Relaxed surfaces of Ta2V3Si (P63/mmc)

Miller indices refer to the conventional cell with roughly a = 4.9 Å, c = 8.4 Å. A slab's termination, or an adsorbate's site, needn't be the most stable one. Unless it was free, the lattice is the bulk crystal's, which may come from another functional.

A (0001) slab (4 Si, 8 Ta and 12 V atoms), relaxed in RPBE with the first 12 atoms held:
24
Lattice="4.9803 0 0 -2.4901 4.313 0 0 0 30.1297" pbc="T T F"
Ta 0 2.875 6.49
Si 0 0 6.635
Ta 2.49 1.438 7.31
V 0 1.466 8.83
V -1.221 3.58 8.83
V 1.221 3.58 8.83
Ta 2.49 1.438 10.404
Si 0 0 10.92
Ta 0 2.875 11.436
V 1.275 0.736 13.022
V 3.705 0.736 13.022
V 2.49 2.84 13.022
Ta 0 2.875 14.605
Si 0 0 15.121
Ta 2.49 1.438 15.646
V 0 1.474 17.222
V -1.214 3.576 17.222
V 1.214 3.576 17.222
Ta 2.49 1.438 18.818
Si 0 0 19.325
Ta 0 2.875 19.884
V 1.27 0.733 21.374
V 3.71 0.733 21.374
V 2.49 2.846 21.374

A (0001) slab with N added as an adsorbate (1 N, 12 Si, 24 Ta and 36 V atoms), relaxed in RPBE with the first 36 atoms held:
73
Lattice="0 8.6261 0 -7.4704 4.313 0 0 0 30.1297" pbc="T T F"
Ta -4.98 2.875 6.49
Ta 0 2.875 6.49
Ta -2.49 7.188 6.49
Si 0 0 6.635
Si -2.49 4.313 6.635
Si -4.98 8.626 6.635
Ta -2.49 1.438 7.31
Ta -4.98 5.751 7.31
Ta 0 5.751 7.31
V 0 1.466 8.83
V -6.201 3.58 8.83
V -3.76 3.58 8.83
V -1.221 3.58 8.83
V -2.49 5.779 8.83
V -6.25 7.893 8.83
V -3.711 7.893 8.83
V -1.27 7.893 8.83
V -4.98 10.092 8.83
Ta -2.49 1.438 10.404
Ta -4.98 5.751 10.404
Ta 0 5.751 10.404
Si 0 0 10.92
Si -2.49 4.313 10.92
Si -4.98 8.626 10.92
Ta -4.98 2.875 11.436
Ta 0 2.875 11.436
Ta -2.49 7.188 11.436
V -1.275 0.736 13.022
V -2.49 2.84 13.022
V -6.195 5.049 13.022
V -3.765 5.049 13.022
V -1.215 5.049 13.022
V -4.98 7.154 13.022
V 0 7.154 13.022
V -6.256 9.362 13.022
V -3.705 9.362 13.022
Ta -4.982 2.876 14.606
Ta 0 2.873 14.606
Ta -2.488 7.189 14.606
Si 0 0 15.125
Si -2.49 4.313 15.119
Si -4.98 8.626 15.119
Ta -2.487 1.436 15.646
Ta -4.983 5.749 15.646
Ta 0 5.754 15.645
V 0 1.468 17.233
V -6.199 3.579 17.233
V -3.768 3.57 17.213
V -1.208 3.578 17.213
V -2.495 5.791 17.213
V -6.262 7.891 17.213
V -3.703 7.883 17.213
V -1.271 7.892 17.233
V -4.976 10.104 17.213
Ta -2.494 1.439 18.817
Ta 0 5.747 18.817
Ta -4.977 5.752 18.817
Si -2.49 4.313 19.295
Si -4.98 8.626 19.295
Si 0 0 19.358
Ta -4.99 2.881 19.88
Ta 0 2.864 19.88
Ta -2.48 7.194 19.88
V -1.335 0.771 21.428
V -2.551 2.899 21.371
V -1.236 4.967 21.372
V -6.136 5.084 21.428
V -3.684 5.072 21.372
V 0 7.084 21.428
V -4.919 7.212 21.371
V -6.234 9.28 21.372
V -3.786 9.385 21.372
N 0 0 22.478

A (0001) slab with N added as an adsorbate (1 N, 12 Si, 24 Ta and 36 V atoms), relaxed in RPBE with the first 36 atoms held:
73
Lattice="0 8.6261 0 -7.4704 4.313 0 0 0 30.1297" pbc="T T F"
Ta -4.98 2.875 6.49
Ta 0 2.875 6.49
Ta -2.49 7.188 6.49
Si 0 0 6.635
Si -2.49 4.313 6.635
Si -4.98 8.626 6.635
Ta -2.49 1.438 7.31
Ta -4.98 5.751 7.31
Ta 0 5.751 7.31
V 0 1.466 8.83
V -6.201 3.58 8.83
V -3.76 3.58 8.83
V -1.221 3.58 8.83
V -2.49 5.779 8.83
V -6.25 7.893 8.83
V -3.711 7.893 8.83
V -1.27 7.893 8.83
V -4.98 10.092 8.83
Ta -2.49 1.438 10.404
Ta -4.98 5.751 10.404
Ta 0 5.751 10.404
Si 0 0 10.92
Si -2.49 4.313 10.92
Si -4.98 8.626 10.92
Ta -4.98 2.875 11.436
Ta 0 2.875 11.436
Ta -2.49 7.188 11.436
V -1.275 0.736 13.022
V -2.49 2.84 13.022
V -6.195 5.049 13.022
V -3.765 5.049 13.022
V -1.215 5.049 13.022
V -4.98 7.154 13.022
V 0 7.154 13.022
V -6.256 9.362 13.022
V -3.705 9.362 13.022
Ta -4.98 2.879 14.604
Ta -7.468 7.187 14.604
Ta -2.493 7.187 14.604
Si 0 0 15.121
Si -2.49 4.313 15.121
Si -4.98 8.627 15.121
Ta -2.49 1.438 15.642
Ta 0 5.751 15.642
Ta -4.98 5.751 15.651
V -6.196 3.58 17.225
V -3.764 3.58 17.225
V -1.208 3.573 17.214
V -7.468 5.783 17.225
V -2.493 5.783 17.225
V -6.252 7.889 17.225
V -3.709 7.889 17.225
V -1.282 7.886 17.214
V -4.98 10.107 17.214
Ta -2.49 1.438 18.792
Ta 0 5.751 18.792
Ta -4.98 5.751 18.852
Si -2.465 4.298 19.322
Si -0.025 8.611 19.322
Si -4.98 8.655 19.322
Ta -4.98 2.9 19.884
Ta -7.449 7.176 19.884
Ta -2.511 7.176 19.884
V -2.429 2.811 21.368
V -6.305 4.986 21.433
V -3.656 4.986 21.433
V -1.159 5.011 21.368
V -0.061 7.124 21.368
V -4.98 7.28 21.433
V -1.331 9.324 21.368
V -6.251 9.43 21.368
V -3.71 9.43 21.368
N -4.98 5.752 22.502

A (0001) slab (12 Si, 24 Ta and 36 V atoms), relaxed in RPBE with the first 36 atoms held:
72
Lattice="0 8.6261 0 -7.4704 4.313 0 0 0 30.1297" pbc="T T F"
Ta -4.98 2.875 6.49
Ta 0 2.875 6.49
Ta -2.49 7.188 6.49
Si 0 0 6.635
Si -2.49 4.313 6.635
Si -4.98 8.626 6.635
Ta -2.49 1.438 7.31
Ta -4.98 5.751 7.31
Ta 0 5.751 7.31
V 0 1.466 8.83
V -6.201 3.58 8.83
V -3.76 3.58 8.83
V -1.221 3.58 8.83
V -2.49 5.779 8.83
V -6.25 7.893 8.83
V -3.711 7.893 8.83
V -1.27 7.893 8.83
V -4.98 10.092 8.83
Ta -2.49 1.438 10.404
Ta -4.98 5.751 10.404
Ta 0 5.751 10.404
Si 0 0 10.92
Si -2.49 4.313 10.92
Si -4.98 8.626 10.92
Ta -4.98 2.875 11.436
Ta 0 2.875 11.436
Ta -2.49 7.188 11.436
V -1.275 0.736 13.022
V -2.49 2.84 13.022
V -6.195 5.049 13.022
V -3.765 5.049 13.022
V -1.215 5.049 13.022
V -4.98 7.154 13.022
V 0 7.154 13.022
V -6.256 9.362 13.022
V -3.705 9.362 13.022
Ta -4.98 2.876 14.604
Ta 0 2.875 14.604
Ta -2.491 7.188 14.604
Si 0 0 15.121
Si -2.49 4.313 15.121
Si -4.98 8.626 15.121
Ta -2.49 1.438 15.645
Ta -4.98 5.751 15.646
Ta 0 5.751 15.645
V -0.002 1.473 17.22
V -3.765 3.575 17.22
V -1.214 3.576 17.219
V -2.488 5.787 17.22
V -6.257 7.891 17.22
V -3.703 7.891 17.22
V -1.276 7.889 17.219
V -4.98 10.099 17.219
V -6.195 12.201 17.22
Ta -2.49 1.438 18.817
Ta -4.98 5.751 18.815
Ta 0 5.751 18.817
Si -7.469 4.314 19.322
Si -2.492 4.314 19.322
Si -4.98 8.624 19.322
Ta -4.98 2.877 19.882
Ta -7.469 7.188 19.882
Ta -2.491 7.188 19.882
V -2.489 2.849 21.374
V -6.2 5.046 21.376
V -3.76 5.046 21.376
V -1.222 5.045 21.374
V -4.98 7.159 21.376
V -0.001 7.162 21.374
V -6.248 9.359 21.374
V -3.712 9.359 21.374
V -1.269 9.358 21.374
